Relaxed surfaces of Ti4PtNi11 (C2/m)

Miller indices refer to the conventional cell with roughly a = 8.9 Å, b = 5.1 Å, c = 8.3 Å, beta = 90.0°. A slab's termination, or an adsorbate's site, needn't be the most stable one. Unless it was free, the lattice is the bulk crystal's, which may come from another functional.

A (001) slab with Ni2PtTi beyond the crystal's formula (13 Ni, 2 Pt and 5 Ti atoms), relaxed in r2SCAN:
20
Lattice="5.1065 0 0 2.5453 4.427 0 0 0 23.0136" pbc="T T F"
Pt 3.802 2.199 7.308
Ni 2.537 0.008 7.417
Ni 1.271 2.195 7.417
Ti 7.644 4.422 7.502
Ti 2.529 1.463 9.402
Ni 5.116 1.515 9.489
Ni 3.864 3.68 9.489
Ni 6.338 3.667 9.467
Ti 0.003 0.002 11.507
Ni 2.556 0.002 11.507
Ni 1.275 2.215 11.507
Ni 3.829 2.215 11.507
Ni 1.319 0.763 13.547
Ni 3.794 0.75 13.525
Ni 2.541 2.915 13.525
Ti 5.128 2.967 13.612
Ti 0.014 0.008 15.511
Ni 6.386 2.235 15.597
Ni 5.121 4.422 15.597
Pt 3.856 2.231 15.705

A (001) slab with Ni2Pt4Ti2 beyond the crystal's formula (24 Ni, 6 Pt and 10 Ti atoms), relaxed in r2SCAN:
40
Lattice="5.1145 0 0 0 8.8402 0 0 0 23.0136" pbc="T T F"
Pt 2.521 0.082 7.284
Pt 0.055 4.382 7.29
Pt 3.854 6.639 7.263
Ni 1.298 2.218 7.422
Ni 3.826 2.218 7.418
Ni 1.279 6.636 7.371
Ti 0.005 0.05 7.498
Ti 2.566 4.388 7.504
Ti 2.558 1.496 9.414
Ti 0.018 5.905 9.385
Ni 0.001 1.522 9.479
Ni 1.255 3.647 9.501
Ni 3.872 3.652 9.492
Ni 2.544 5.929 9.471
Ni 1.301 8.074 9.479
Ni 3.802 8.092 9.489
Ni 1.276 2.209 11.524
Ni 3.838 2.206 11.517
Ni 0 4.417 11.507
Ti 2.557 4.417 11.507
Ni 1.277 6.627 11.496
Ni 3.839 6.625 11.489
Ti 0 8.837 11.507
Ni 2.557 8.837 11.507
Ni 1.312 0.742 13.524
Ni 3.814 0.76 13.535
Ni 2.571 2.904 13.543
Ni 1.243 5.181 13.522
Ni 3.859 5.186 13.512
Ni 5.114 7.312 13.535
Ti 5.096 2.929 13.629
Ti 2.556 7.338 13.6
Ti 2.549 4.445 15.51
Ti 5.109 8.784 15.516
Ni 3.836 2.198 15.643
Ni 1.289 6.615 15.595
Ni 3.816 6.615 15.591
Pt 5.059 4.452 15.724
Pt 2.594 8.752 15.73
Pt 1.261 2.195 15.751

A (001) slab with NiPt2Ti beyond the crystal's formula (12 Ni, 3 Pt and 5 Ti atoms), relaxed in r2SCAN:
20
Lattice="5.1065 0 0 2.5453 4.427 0 0 0 23.0136" pbc="T T F"
Pt 3.846 2.225 7.242
Ni 6.378 2.227 7.349
Ni 5.11 4.419 7.349
Ti 0.008 0.005 7.439
Ti 5.137 2.972 9.318
Ni 3.779 0.721 9.412
Ni 1.301 0.753 9.424
Ni 2.509 2.917 9.412
Ti 0 0 11.507
Ni 2.553 0 11.507
Ni 1.273 2.214 11.507
Pt 3.826 2.214 11.507
Ni 5.143 1.51 13.602
Ni 3.873 3.706 13.602
Ni 6.351 3.674 13.589
Ti 2.515 1.455 13.695
Ti 7.643 4.422 15.574
Ni 2.542 0.008 15.664
Ni 1.274 2.2 15.664
Pt 3.806 2.202 15.772

A (001) slab with Pt6Ti2 beyond the crystal's formula (22 Ni, 8 Pt and 10 Ti atoms), relaxed in r2SCAN:
40
Lattice="5.1065 0 0 0.016 8.854 0 0 0 23.0136" pbc="T T F"
Pt 2.462 0.011 7.182
Pt 3.837 2.281 7.215
Pt 3.873 6.575 7.221
Ni 1.275 2.262 7.321
Ni 0.071 4.44 7.349
Ni 1.274 6.586 7.326
Ti 5.1 0 7.43
Ti 2.509 4.434 7.446
Ti 2.557 1.474 9.302
Ti 0.045 5.885 9.323
Ni 5.099 1.512 9.397
Ni 1.235 3.684 9.405
Ni 3.866 3.695 9.446
Ni 2.519 5.939 9.419
Ni 1.295 8.092 9.444
Ni 3.797 8.132 9.41
Ti 0 0 11.507
Ni 2.553 0 11.507
Pt 1.283 2.214 11.508
Ni 3.834 2.209 11.492
Ni 0.008 4.427 11.507
Ti 2.561 4.427 11.507
Ni 1.288 6.645 11.521
Pt 3.839 6.64 11.506
Ni 1.325 0.722 13.603
Ni 3.827 0.762 13.569
Ni 2.604 2.915 13.595
Ni 1.256 5.159 13.567
Ni 3.887 5.17 13.608
Ni 0.024 7.343 13.616
Ti 5.077 2.969 13.691
Ti 2.565 7.38 13.712
Ti 0.007 0 15.584
Ti 2.614 4.42 15.567
Ni 3.849 2.268 15.688
Ni 5.052 4.414 15.665
Ni 3.848 6.592 15.692
Pt 1.249 2.279 15.793
Pt 1.286 6.573 15.799
Pt 2.66 8.843 15.831

A (001) slab with Ni6Ti2 beyond the crystal's formula (28 Ni, 2 Pt and 10 Ti atoms), relaxed in r2SCAN:
40
Lattice="5.1145 0 0 0 8.8402 0 0 0 23.0136" pbc="T T F"
Pt 2.557 0.02 7.302
Ni 1.284 2.256 7.435
Ni 3.831 2.256 7.435
Ni 1.247 6.581 7.44
Ni 3.867 6.581 7.44
Ni 0 4.447 7.461
Ti 2.557 4.428 7.526
Ti 0 8.838 7.504
Ti 2.557 1.493 9.393
Ti 0 5.896 9.403
Ni 0 1.52 9.461
Ni 1.237 3.662 9.479
Ni 3.878 3.662 9.479
Ni 2.557 5.938 9.482
Ni 1.306 8.071 9.487
Ni 3.809 8.071 9.487
Ni 1.28 2.207 11.499
Ni 3.834 2.207 11.499
Ni 0 4.417 11.507
Ti 2.557 4.417 11.507
Ni 1.28 6.627 11.514
Ni 3.834 6.627 11.514
Ti 0 8.837 11.507
Ni 2.557 8.837 11.507
Ni 1.306 0.763 13.527
Ni 3.809 0.763 13.527
Ni 2.557 2.896 13.532
Ni 1.237 5.172 13.535
Ni 3.878 5.172 13.535
Ti 0 2.938 13.61
Ni 0 7.313 13.553
Ti 2.557 7.34 13.621
Ti 2.557 4.406 15.487
Ti 0 8.836 15.51
Ni 1.247 2.253 15.574
Ni 3.867 2.253 15.574
Ni 0 4.387 15.552
Ni 1.284 6.578 15.578
Ni 3.831 6.578 15.578
Pt 2.557 8.813 15.711

A (001) slab with Ni7Pt2Ti3 beyond the crystal's formula (18 Ni, 3 Pt and 7 Ti atoms), relaxed in r2SCAN:
28
Lattice="5.1065 0 0 2.5453 4.427 0 0 0 27.143" pbc="T T F"
Pt 6.384 3.694 7.293
Ti 2.552 1.476 7.359
Ni 5.107 1.462 7.394
Ni 3.813 3.699 7.394
Ti 0.005 0.003 9.419
Ni 2.521 0.002 9.427
Ni 1.258 2.185 9.427
Ni 3.807 2.203 9.405
Ti 5.128 2.967 11.435
Ni 3.777 0.742 11.454
Ni 1.311 0.758 11.493
Ni 2.525 2.904 11.454
Ti 0 0 13.571
Ni 2.553 0 13.571
Ni 1.273 2.214 13.571
Pt 3.826 2.214 13.571
Ni 6.341 3.669 15.65
Ti 2.524 1.46 15.708
Ni 5.126 1.523 15.689
Ni 3.875 3.685 15.689
Ni 3.845 2.224 17.738
Ni 6.393 2.242 17.716
Ni 5.131 4.425 17.716
Ti 7.647 4.424 17.724
Ni 3.839 0.728 19.749
Ni 2.545 2.965 19.749
Ti 5.1 2.951 19.784
Pt 1.267 0.733 19.85
